Relaxed surfaces of AsSb3O6 (P21)

Miller indices refer to the conventional cell with roughly a = 5.5 Å, b = 13.0 Å, c = 4.6 Å, beta = 95.0°. A slab's termination, or an adsorbate's site, needn't be the most stable one. Unless it was free, the lattice is the bulk crystal's, which may come from another functional.

A (010) slab (2 As, 12 O and 6 Sb atoms), relaxed in r2SCAN+rVV10 with the first 10 atoms held:
20
Lattice="4.4816 0 0 -0.3951 5.5028 0 0 0 25.3239" pbc="T T F"
O 1.232 3.792 9.709
Sb 3.397 0.39 10.602
O 1.486 1.009 10.726
O 3.724 2.256 11.254
Sb 1.157 2.826 11.415
O 2.639 0.468 13.909
As 0.534 5.469 13.956
O 0.487 1.621 14.512
Sb 3.07 2.297 14.623
O 0.498 4.546 15.473
As 3.532 0.066 7.188
O 1.424 5.094 7.205
O 3.586 3.914 7.741
Sb 1.005 3.251 7.836
O 3.612 0.974 8.724
O 2.846 1.708 16.494
Sb 0.696 5.096 17.356
O 2.612 4.492 17.53
O 0.38 3.23 17.998
Sb 2.95 2.669 18.195
